Relaxed structures: amorphous Al0.5Sc0.5O0.91N0.39 on GaN

The learned potential PET-MAD made the insulator by melting and quenching. DFT then relaxed each cell, the stacks only partly.

A periodic stack with two interfaces, and hydrogen caps where the channel is cut (Al28Ga120H18N144O57Sc28), relaxed in r2SCAN:
395
Lattice="9.5674 5.5237 0 -9.5674 5.5237 0 0 0 46.1448" pbc="T T T"
Ga -1.576 2.716 0.036
Ga 1.581 2.747 0.021
Ga 6.353 5.519 0.002
Ga -1.588 8.272 0.046
Ga -6.447 5.476 0.06
Ga -3.252 5.481 0.054
Ga -4.784 8.241 0.073
Ga -0.008 11.001 0.09
N -1.617 4.59 0.591
N 1.594 4.603 0.597
N 4.741 4.572 0.621
N -6.395 7.333 0.623
N 3.217 7.305 0.559
N 0.042 7.351 0.613
N 0.014 1.823 0.693
N -4.825 4.575 0.674
N 7.93 4.588 0.696
N -3.198 7.317 0.68
N 6.368 7.366 0.658
N 1.584 10.04 0.688
Ga 3.187 7.354 2.541
Ga 0.003 1.839 2.615
Ga -4.79 4.596 2.611
Ga -1.594 4.604 2.58
Ga 1.602 4.611 2.561
Ga 4.772 4.608 2.573
Ga 7.964 4.603 2.612
Ga -6.383 7.361 2.595
Ga -3.188 7.362 2.615
Ga 0.016 7.369 2.566
Ga 6.374 7.365 2.596
Ga 1.591 10.105 2.604
N 0 0 3.237
N -4.784 2.762 3.237
N -1.595 2.762 3.237
N 1.595 2.762 3.237
N 4.784 2.762 3.237
N -6.378 5.524 3.237
N -3.189 5.524 3.237
N 0 5.524 3.237
N 3.189 5.524 3.237
N 6.378 5.524 3.237
N -1.595 8.286 3.237
N 1.595 8.286 3.237
Ga 0 0 5.194
Ga -4.784 2.762 5.194
Ga -1.595 2.762 5.194
Ga 1.595 2.762 5.194
Ga 4.784 2.762 5.194
Ga -6.378 5.524 5.194
Ga -3.189 5.524 5.194
Ga 0 5.524 5.194
Ga 3.189 5.524 5.194
Ga 6.378 5.524 5.194
Ga -1.595 8.286 5.194
Ga 1.595 8.286 5.194
N -3.189 1.841 5.835
N 0 1.841 5.835
N 3.189 1.841 5.835
N -7.973 4.603 5.835
N -4.784 4.603 5.835
N -1.595 4.603 5.835
N 1.595 4.603 5.835
N 4.784 4.603 5.835
N 7.973 4.603 5.835
N -3.189 7.365 5.835
N 0 7.365 5.835
N 3.189 7.365 5.835
Ga -3.189 1.841 7.792
Ga 0 1.841 7.792
Ga 3.189 1.841 7.792
Ga -7.973 4.603 7.792
Ga -4.784 4.603 7.792
Ga -1.595 4.603 7.792
Ga 1.595 4.603 7.792
Ga 4.784 4.603 7.792
Ga 7.973 4.603 7.792
Ga -3.189 7.365 7.792
Ga 0 7.365 7.792
Ga 3.189 7.365 7.792
N 0 0 8.432
N -4.784 2.762 8.432
N -1.595 2.762 8.432
N 1.595 2.762 8.432
N 4.784 2.762 8.432
N -6.378 5.524 8.432
N -3.189 5.524 8.432
N 0 5.524 8.432
N 3.189 5.524 8.432
N 6.378 5.524 8.432
N -1.595 8.286 8.432
N 1.595 8.286 8.432
Ga 0 0 10.389
Ga -4.784 2.762 10.389
Ga -1.595 2.762 10.389
Ga 1.595 2.762 10.389
Ga 4.784 2.762 10.389
Ga -6.378 5.524 10.389
Ga -3.189 5.524 10.389
Ga 0 5.524 10.389
Ga 3.189 5.524 10.389
Ga 6.378 5.524 10.389
Ga -1.595 8.286 10.389
Ga 1.595 8.286 10.389
N -3.189 1.841 11.029
N 0 1.841 11.029
N 3.189 1.841 11.029
N -7.973 4.603 11.029
N -4.784 4.603 11.029
N -1.595 4.603 11.029
N 1.595 4.603 11.029
N 4.784 4.603 11.029
N 7.973 4.603 11.029
N -3.189 7.365 11.029
N 0 7.365 11.029
N 3.189 7.365 11.029
H -3.189 1.841 12.049
H 0 1.841 12.049
H 3.189 1.841 12.049
H -7.973 4.603 12.049
H -1.595 4.603 12.049
H 4.784 4.603 12.049
H -3.189 7.365 12.049
H 0 7.365 12.049
H 3.189 7.365 12.049
H -3.189 1.841 16.009
H 0 1.841 16.009
H 3.189 1.841 16.009
H -7.973 4.603 16.009
H -1.595 4.603 16.009
H 4.784 4.603 16.009
H -3.189 7.365 16.009
H 0 7.365 16.009
H 3.189 7.365 16.009
N -3.189 1.841 17.029
N 0 1.841 17.029
N 3.189 1.841 17.029
N -7.973 4.603 17.029
N -4.784 4.603 17.029
N -1.595 4.603 17.029
N 1.595 4.603 17.029
N 4.784 4.603 17.029
N 7.973 4.603 17.029
N -3.189 7.365 17.029
N 0 7.365 17.029
N 3.189 7.365 17.029
Ga 0 0 17.669
Ga -4.784 2.762 17.669
Ga -1.595 2.762 17.669
Ga 1.595 2.762 17.669
Ga 4.784 2.762 17.669
Ga -6.378 5.524 17.669
Ga -3.189 5.524 17.669
Ga 0 5.524 17.669
Ga 3.189 5.524 17.669
Ga 6.378 5.524 17.669
Ga -1.595 8.286 17.669
Ga 1.595 8.286 17.669
N 0 0 19.626
N -4.784 2.762 19.626
N -1.595 2.762 19.626
N 1.595 2.762 19.626
N 4.784 2.762 19.626
N -6.378 5.524 19.626
N -3.189 5.524 19.626
N 0 5.524 19.626
N 3.189 5.524 19.626
N 6.378 5.524 19.626
N -1.595 8.286 19.626
N 1.595 8.286 19.626
Ga -3.189 1.841 20.266
Ga 0 1.841 20.266
Ga 3.189 1.841 20.266
Ga -7.973 4.603 20.266
Ga -4.784 4.603 20.266
Ga -1.595 4.603 20.266
Ga 1.595 4.603 20.266
Ga 4.784 4.603 20.266
Ga 7.973 4.603 20.266
Ga -3.189 7.365 20.266
Ga 0 7.365 20.266
Ga 3.189 7.365 20.266
N -3.189 1.841 22.223
N 0 1.841 22.223
N 3.189 1.841 22.223
N -7.973 4.603 22.223
N -4.784 4.603 22.223
N -1.595 4.603 22.223
N 1.595 4.603 22.223
N 4.784 4.603 22.223
N 7.973 4.603 22.223
N -3.189 7.365 22.223
N 0 7.365 22.223
N 3.189 7.365 22.223
Ga 0 0 22.863
Ga -4.784 2.762 22.863
Ga -1.595 2.762 22.863
Ga 1.595 2.762 22.863
Ga 4.784 2.762 22.863
Ga -6.378 5.524 22.863
Ga -3.189 5.524 22.863
Ga 0 5.524 22.863
Ga 3.189 5.524 22.863
Ga 6.378 5.524 22.863
Ga -1.595 8.286 22.863
Ga 1.595 8.286 22.863
N 0 0 24.82
N -4.784 2.762 24.82
N -1.595 2.762 24.82
N 1.595 2.762 24.82
N 4.784 2.762 24.82
N -6.378 5.524 24.82
N -3.189 5.524 24.82
N 0 5.524 24.82
N 3.189 5.524 24.82
N 6.378 5.524 24.82
N -1.595 8.286 24.82
N 1.595 8.286 24.82
Ga 0.014 1.847 25.429
Ga -4.783 4.614 25.447
Ga -1.592 4.616 25.433
Ga 7.976 4.606 25.432
Ga 6.371 7.367 25.441
Ga 3.193 1.849 25.494
Ga -7.963 4.6 25.485
Ga 1.594 4.604 25.485
Ga 4.776 4.603 25.488
Ga -3.19 7.371 25.467
Ga 0 7.366 25.486
Ga 3.183 7.368 25.491
N -3.194 1.863 27.379
N 0.043 1.873 27.355
N 3.202 1.883 27.45
N -1.575 4.633 27.359
N 8 4.64 27.364
N -4.772 4.668 27.366
N -3.159 7.397 27.409
N -7.951 4.612 27.477
N 1.591 4.627 27.453
N 4.776 4.641 27.456
N -0.008 7.382 27.468
N 3.161 7.399 27.463
Ga -1.571 2.78 27.882
Ga 0.014 0.056 27.98
Ga -3.165 5.548 28.003
Ga 6.408 5.546 27.974
Ga -1.604 8.347 28.036
Ga -4.78 2.842 28.059
Ga 1.603 2.787 28.104
Ga -0.012 5.528 28.09
Ga -6.335 5.565 28.07
Ga 3.164 5.555 28.099
Ga 1.565 8.296 28.129
Ga -4.74 8.296 28.158
O -1.439 2.818 29.728
O -0.042 0.226 29.838
O -3.014 5.406 29.843
N -4.757 3.023 29.892
O 6.598 5.547 29.857
O -6.241 5.585 29.945
O -1.527 8.677 29.894
O 1.506 2.729 29.973
O -0.153 5.438 29.959
O 3.074 5.599 30.001
N -4.581 8.317 30.008
O 1.355 8.277 30.101
Al -1.58 4.465 30.61
Al 0.021 1.919 30.839
Sc -3.174 2.007 30.789
Al 8.123 4.947 30.796
Sc 4.829 4.732 30.87
Al -4.578 4.759 30.909
Sc 3.381 7.538 30.993
Al -0.253 8.017 30.999
Sc -6.142 7.395 31.109
Sc -7.851 4.731 31.17
Al -3.211 7.638 31.229
Sc 1.357 4.648 31.345
O -1.478 1.012 31.829
O -0.339 3.5 31.787
O -2.938 3.89 31.802
O 1.365 1.043 31.942
O -6.081 3.913 31.936
N 4.942 6.642 31.925
O -1.477 7.018 31.884
N -4.431 6.412 32.011
N -0.215 9.605 32.051
O 3.456 3.689 32.203
N 6.397 3.753 32.366
N 0.889 5.717 32.954
Al 4.823 3.569 33.425
Al -1.529 9.201 33.42
Sc 0.04 0.434 33.518
Sc -1.691 3.574 33.484
Sc 6.214 6.009 33.48
Al -0.726 6.469 33.511
Sc -5.077 3.07 33.659
Al -4.006 6.138 33.803
O 2.897 7.513 33.915
N -3.175 2.412 34.315
N -2.202 5.561 34.328
O -5.183 4.985 34.419
Sc 2.451 5.427 34.442
O -0.562 8.028 34.363
N 4.665 5.007 34.542
O -0.429 2.144 34.571
N 7.838 5.15 34.604
O -4.611 7.713 34.553
N -8.3 5.244 35.053
O 2.261 3.375 35.165
Sc 1.6 8.322 35.191
Al -6.489 5.163 35.621
Al -1.946 1.914 35.699
Al 3.773 2.732 35.804
Sc 1.077 1.861 35.994
O 1.527 6.374 35.95
Al -2.141 5.216 36.181
Sc 5.731 5.012 36.306
Sc -0.566 10.137 36.331
O -1.536 3.544 36.471
O -6.409 6.718 36.503
N 3.264 9.046 36.47
O -3.699 5.152 37.041
N 6.367 6.883 37
O 0.54 8.562 37.053
Sc -4.34 3.17 37.157
O 4.317 3.706 37.155
N -0.356 0.924 37.338
O -0.887 5.842 37.303
Al 0.535 6.83 37.332
O -2.322 9.525 37.267
O 1.288 2.915 38.116
Sc -0.462 3.971 38.221
Al -1.939 1.294 38.401
Sc 2.352 8.797 38.389
Sc -4.829 5.703 38.679
O 1.528 6.879 38.829
Al 1.134 1.052 38.853
Sc 3.258 3.194 38.856
Al 6.827 4.052 38.914
N -5.1 3.58 39.098
O -1.813 2.931 39.266
N -8.102 4.709 39.525
O 6.591 5.735 39.497
N -6.507 6.801 39.546
O 5.308 3.399 39.602
O -3.309 6.362 39.815
O -0.277 1.171 39.975
O -0.266 5.17 40.009
O 2.933 4.823 40.121
Al 1.41 5.811 40.222
O -1.746 8.864 40.16
Sc 4.882 5.279 40.652
Sc -0.183 10.275 40.69
Al -3.205 7.975 40.807
Al -4.728 3.25 40.905
Sc -2.141 5.194 40.885
Al -6.875 5.483 40.863
Al -1.263 2.315 40.964
O -2.915 3.281 41.519
O 4.356 7.109 41.736
N -5.515 4.616 41.814
O 1.495 6.329 41.941
O -0.041 3.226 41.966
O 5.567 3.955 42.032
O -8.136 5.758 42.125
O 7.979 6.426 42.15
O -2.575 6.882 42.114
O -0.055 9.18 42.334
Al 2.938 6.951 43.033
Sc 1.246 4.423 43.169
Sc 0.163 1.61 43.329
Sc -0.013 7.409 43.265
Sc -3.087 1.893 43.35
Al 1.471 10.033 43.498
Sc -1.601 10.104 43.488
Al -5.071 4.651 43.585
Al 4.886 4.423 43.667
Al -3.171 7.251 43.771
N 3.242 5.316 43.945
N 1.818 8.179 44.023
O 0.059 5.553 44.243
O 1.46 2.814 44.312
O -4.622 3.011 44.252
N 6.233 5.538 44.26
O -3.698 5.642 44.322
N -1.684 8.142 44.324
O -4.574 8.276 44.324
O -1.523 2.491 44.36
O -6.559 5.193 44.373
N 0.054 10.867 44.395
Ga 3.182 5.478 45.948
Ga 1.655 8.242 45.992
Ga -0.015 5.516 46.122
Ga 4.791 8.278 46.138

A periodic stack with two interfaces, and hydrogen caps where the channel is cut (Al28Ga120H18N144O57Sc28), relaxed in r2SCAN:
395
Lattice="9.5674 5.5237 0 -9.5674 5.5237 0 0 0 46.2601" pbc="T T T"
Ga -3.177 5.514 0.017
Ga 0.022 0.03 0.072
Ga -4.804 2.8 0.072
Ga 0.028 5.532 0.06
Ga 6.337 5.546 0.089
Ga 1.611 8.326 0.118
N 3.208 1.86 0.538
N -0.002 1.871 0.639
N -1.56 4.603 0.638
N 1.599 4.581 0.638
N 7.979 4.614 0.594
N 3.176 7.335 0.621
N -3.19 7.404 0.594
N -3.21 1.866 0.69
N -7.935 4.647 0.664
N -4.791 4.633 0.693
N 4.752 4.585 0.659
N 0.015 7.375 0.674
Ga -6.369 7.367 2.535
Ga -3.188 1.85 2.612
Ga -0.002 1.855 2.589
Ga -7.958 4.618 2.606
Ga -4.789 4.613 2.608
Ga -1.593 4.599 2.586
Ga 1.598 4.597 2.594
Ga 4.773 4.589 2.587
Ga -3.199 7.375 2.557
Ga -0.003 7.365 2.618
Ga 3.192 7.353 2.594
Ga -1.594 10.126 2.587
N 0 0 3.237
N -4.784 2.762 3.237
N -1.595 2.762 3.237
N 1.595 2.762 3.237
N 4.784 2.762 3.237
N -6.378 5.524 3.237
N -3.189 5.524 3.237
N 0 5.524 3.237
N 3.189 5.524 3.237
N 6.378 5.524 3.237
N -1.595 8.286 3.237
N 1.595 8.286 3.237
Ga 0 0 5.194
Ga -4.784 2.762 5.194
Ga -1.595 2.762 5.194
Ga 1.595 2.762 5.194
Ga 4.784 2.762 5.194
Ga -6.378 5.524 5.194
Ga -3.189 5.524 5.194
Ga 0 5.524 5.194
Ga 3.189 5.524 5.194
Ga 6.378 5.524 5.194
Ga -1.595 8.286 5.194
Ga 1.595 8.286 5.194
N -3.189 1.841 5.835
N 0 1.841 5.835
N 3.189 1.841 5.835
N -7.973 4.603 5.835
N -4.784 4.603 5.835
N -1.595 4.603 5.835
N 1.595 4.603 5.835
N 4.784 4.603 5.835
N 7.973 4.603 5.835
N -3.189 7.365 5.835
N 0 7.365 5.835
N 3.189 7.365 5.835
Ga -3.189 1.841 7.792
Ga 0 1.841 7.792
Ga 3.189 1.841 7.792
Ga -7.973 4.603 7.792
Ga -4.784 4.603 7.792
Ga -1.595 4.603 7.792
Ga 1.595 4.603 7.792
Ga 4.784 4.603 7.792
Ga 7.973 4.603 7.792
Ga -3.189 7.365 7.792
Ga 0 7.365 7.792
Ga 3.189 7.365 7.792
N 0 0 8.432
N -4.784 2.762 8.432
N -1.595 2.762 8.432
N 1.595 2.762 8.432
N 4.784 2.762 8.432
N -6.378 5.524 8.432
N -3.189 5.524 8.432
N 0 5.524 8.432
N 3.189 5.524 8.432
N 6.378 5.524 8.432
N -1.595 8.286 8.432
N 1.595 8.286 8.432
Ga 0 0 10.389
Ga -4.784 2.762 10.389
Ga -1.595 2.762 10.389
Ga 1.595 2.762 10.389
Ga 4.784 2.762 10.389
Ga -6.378 5.524 10.389
Ga -3.189 5.524 10.389
Ga 0 5.524 10.389
Ga 3.189 5.524 10.389
Ga 6.378 5.524 10.389
Ga -1.595 8.286 10.389
Ga 1.595 8.286 10.389
N -3.189 1.841 11.029
N 0 1.841 11.029
N 3.189 1.841 11.029
N -7.973 4.603 11.029
N -4.784 4.603 11.029
N -1.595 4.603 11.029
N 1.595 4.603 11.029
N 4.784 4.603 11.029
N 7.973 4.603 11.029
N -3.189 7.365 11.029
N 0 7.365 11.029
N 3.189 7.365 11.029
H -3.189 1.841 12.049
H 0 1.841 12.049
H 3.189 1.841 12.049
H -7.973 4.603 12.049
H -1.595 4.603 12.049
H 4.784 4.603 12.049
H -3.189 7.365 12.049
H 0 7.365 12.049
H 3.189 7.365 12.049
H -3.189 1.841 16.009
H 0 1.841 16.009
H 3.189 1.841 16.009
H -7.973 4.603 16.009
H -1.595 4.603 16.009
H 4.784 4.603 16.009
H -3.189 7.365 16.009
H 0 7.365 16.009
H 3.189 7.365 16.009
N -3.189 1.841 17.029
N 0 1.841 17.029
N 3.189 1.841 17.029
N -7.973 4.603 17.029
N -4.784 4.603 17.029
N -1.595 4.603 17.029
N 1.595 4.603 17.029
N 4.784 4.603 17.029
N 7.973 4.603 17.029
N -3.189 7.365 17.029
N 0 7.365 17.029
N 3.189 7.365 17.029
Ga 0 0 17.669
Ga -4.784 2.762 17.669
Ga -1.595 2.762 17.669
Ga 1.595 2.762 17.669
Ga 4.784 2.762 17.669
Ga -6.378 5.524 17.669
Ga -3.189 5.524 17.669
Ga 0 5.524 17.669
Ga 3.189 5.524 17.669
Ga 6.378 5.524 17.669
Ga -1.595 8.286 17.669
Ga 1.595 8.286 17.669
N 0 0 19.626
N -4.784 2.762 19.626
N -1.595 2.762 19.626
N 1.595 2.762 19.626
N 4.784 2.762 19.626
N -6.378 5.524 19.626
N -3.189 5.524 19.626
N 0 5.524 19.626
N 3.189 5.524 19.626
N 6.378 5.524 19.626
N -1.595 8.286 19.626
N 1.595 8.286 19.626
Ga -3.189 1.841 20.266
Ga 0 1.841 20.266
Ga 3.189 1.841 20.266
Ga -7.973 4.603 20.266
Ga -4.784 4.603 20.266
Ga -1.595 4.603 20.266
Ga 1.595 4.603 20.266
Ga 4.784 4.603 20.266
Ga 7.973 4.603 20.266
Ga -3.189 7.365 20.266
Ga 0 7.365 20.266
Ga 3.189 7.365 20.266
N -3.189 1.841 22.223
N 0 1.841 22.223
N 3.189 1.841 22.223
N -7.973 4.603 22.223
N -4.784 4.603 22.223
N -1.595 4.603 22.223
N 1.595 4.603 22.223
N 4.784 4.603 22.223
N 7.973 4.603 22.223
N -3.189 7.365 22.223
N 0 7.365 22.223
N 3.189 7.365 22.223
Ga 0 0 22.863
Ga -4.784 2.762 22.863
Ga -1.595 2.762 22.863
Ga 1.595 2.762 22.863
Ga 4.784 2.762 22.863
Ga -6.378 5.524 22.863
Ga -3.189 5.524 22.863
Ga 0 5.524 22.863
Ga 3.189 5.524 22.863
Ga 6.378 5.524 22.863
Ga -1.595 8.286 22.863
Ga 1.595 8.286 22.863
N 0 0 24.82
N -4.784 2.762 24.82
N -1.595 2.762 24.82
N 1.595 2.762 24.82
N 4.784 2.762 24.82
N -6.378 5.524 24.82
N -3.189 5.524 24.82
N 0 5.524 24.82
N 3.189 5.524 24.82
N 6.378 5.524 24.82
N -1.595 8.286 24.82
N 1.595 8.286 24.82
Ga -0.008 1.835 25.432
Ga 4.786 4.606 25.45
Ga -6.368 7.354 25.444
Ga -3.197 1.85 25.482
Ga -7.967 4.606 25.477
Ga -4.789 4.605 25.501
Ga -1.595 4.604 25.489
Ga 1.587 4.626 25.471
Ga 0.003 7.349 25.497
Ga -3.187 7.357 25.456
Ga 3.194 7.368 25.48
Ga -1.594 10.123 25.464
N -0.004 1.822 27.368
N -3.197 1.852 27.436
N -7.971 4.604 27.435
N -4.806 4.627 27.444
N 1.571 4.636 27.423
N 4.808 4.6 27.393
N -3.181 7.336 27.404
N -6.353 7.367 27.384
N 3.184 7.354 27.416
N -1.589 10.103 27.413
N -1.616 4.58 27.462
N 0 7.307 27.468
Ga 1.606 2.763 27.86
Ga -1.593 2.731 28.033
Ga 3.205 5.509 28.044
Ga 6.386 5.529 28.028
Ga -4.754 8.285 27.973
Ga -1.594 8.26 28.048
Ga 1.597 8.274 28.021
Ga 0.001 11.036 28.038
Ga -3.213 5.507 28.072
Ga -4.805 2.774 28.192
Ga -6.394 5.545 28.169
Ga -0.038 5.469 28.24
O 1.623 2.835 29.707
O -1.255 2.498 29.933
O 3.46 5.488 29.865
O 9.453 5.538 29.913
O 6.56 5.593 29.881
O -1.653 7.997 29.864
O -4.694 8.316 29.866
O 1.48 8.335 29.906
N -4.995 2.907 30.006
O -3.252 5.549 30.009
N -6.522 5.751 30.064
N -0.264 5.144 30.171
Al 0.216 3.41 30.52
Al 8.004 6.339 30.558
Sc 3.138 2.18 30.762
Sc 3.225 7.218 30.898
Sc -5.021 4.629 30.974
Sc 1.458 10.127 30.958
Sc 5.014 4.742 31.052
Al -1.9 5.056 31.051
Sc -3.155 7.523 31.091
Sc -0.052 7.514 31.079
O -3.038 9.185 32.096
O 0.604 3.198 32.23
O 3.78 3.375 32.197
O 4.556 6.309 32.188
O -1.555 6.445 32.164
O -1.588 0.933 32.303
O -2.441 3.877 32.295
N 1.524 6.758 32.275
O 0.042 9.217 32.273
N -6.599 4.065 32.39
N -4.362 5.898 32.839
Sc 0.465 5.325 32.986
Al -1.774 2.459 33.155
Sc -1.632 9.858 33.389
Al -6.091 5.445 33.599
Sc 1.936 8.275 33.574
Al -3.703 4.301 33.761
Al 1.045 2.661 33.921
Al 4.91 6.541 33.858
O -3.416 2.365 34.067
Sc 4.083 3.641 34.108
N -7.55 6.565 34.187
Al -3.165 6.921 34.184
O 5.625 4.974 34.336
O 2.056 4.166 34.388
N -0.702 3.095 34.584
N -1.981 8.276 34.839
O -5.279 4.277 34.891
O -2.676 5.298 34.88
N 3.402 7.006 34.878
O 8.566 5.693 34.97
N 0.235 6.108 35.001
O -4.624 7.57 34.978
O 0.854 9.195 35.07
Al -8.806 5.466 35.227
Al -1.05 4.752 35.439
Al 2.057 5.73 35.422
Al -0.318 7.857 35.623
Sc -2.021 1.674 35.977
Al 4.321 8.281 35.959
Sc 6.209 3.946 36.144
O 4.109 3.808 36.412
Sc -6.328 7.181 36.397
O -3.584 3.089 36.695
O -8.251 6.104 36.757
O 6.213 5.926 36.884
O -1.466 4.846 37.196
O 1.984 5.413 37.174
Sc -3.747 5.081 37.32
N 0.154 7.741 37.44
O -0.869 2.161 37.502
O 3.805 7.7 37.612
N -5.426 6.051 37.676
Al 3.208 4.287 37.853
O -2.506 8.829 37.943
Al 0.768 1.695 37.974
Sc 0.112 5.701 38.115
Al 5.222 6.632 38.182
N 2.334 2.708 38.253
Sc 1.96 7.953 38.412
Sc -1.947 3.294 38.807
Al -0.951 8.373 38.803
N 4.509 5.037 39.075
Al 6.014 3.785 39.313
N -3.543 4.61 39.382
Sc -6.015 7.005 39.422
O 0.485 1.125 39.598
O -1.241 6.781 39.611
O -0.264 4.148 39.687
O 1.55 6.41 39.656
N 6.129 7.389 39.653
O 0.595 9.042 39.771
O -4.218 7.794 39.889
N 7.41 4.559 40.342
Al -4.348 3.284 40.504
Sc -3.105 6.217 40.548
O 3.32 8.283 40.57
Al 6.257 5.909 40.727
Sc 3.361 5.89 40.776
Sc -0.236 10.806 40.811
Sc 0.87 2.754 40.904
Sc 0.01 5.774 41.06
Al 1.645 8.566 41.179
O 2.617 1.878 41.278
O 2.232 4.678 41.818
O -0.251 1.417 42.039
N 5.042 5.846 42.095
O -1.741 6.193 42.135
O 1.299 10.007 42.103
N -3.691 3.608 42.218
O -4.497 6.292 42.235
O 0.873 7.314 42.172
O -0.007 4.105 42.409
Sc -6.075 7.209 43.038
Sc -1.915 4.328 43.158
Al 1.504 4.55 43.489
Sc -3.039 7.203 43.486
Sc 5.95 7.382 43.472
Al -4.669 4.623 43.554
Al 4.717 4.762 43.628
Al -0.129 1.814 43.738
Al -7.964 4.675 43.812
Al 0.226 7.409 43.812
N 4.872 2.941 44.106
N -6.326 5.412 44.197
N -1.691 2.545 44.322
O 1.401 2.821 44.256
O 3.069 5.146 44.355
N -3.197 5.432 44.433
O 0.403 5.737 44.443
O -1.341 8.011 44.386
O 0.323 0.22 44.476
O -4.873 2.987 44.508
O 1.361 8.572 44.529
O 5.932 5.645 44.578
Ga 4.797 2.807 46.065
Ga -6.321 5.533 46.146
Ga -1.64 2.757 46.197
Ga 1.593 2.758 46.23
Ga 3.178 5.491 46.223
Ga -1.568 8.284 46.253
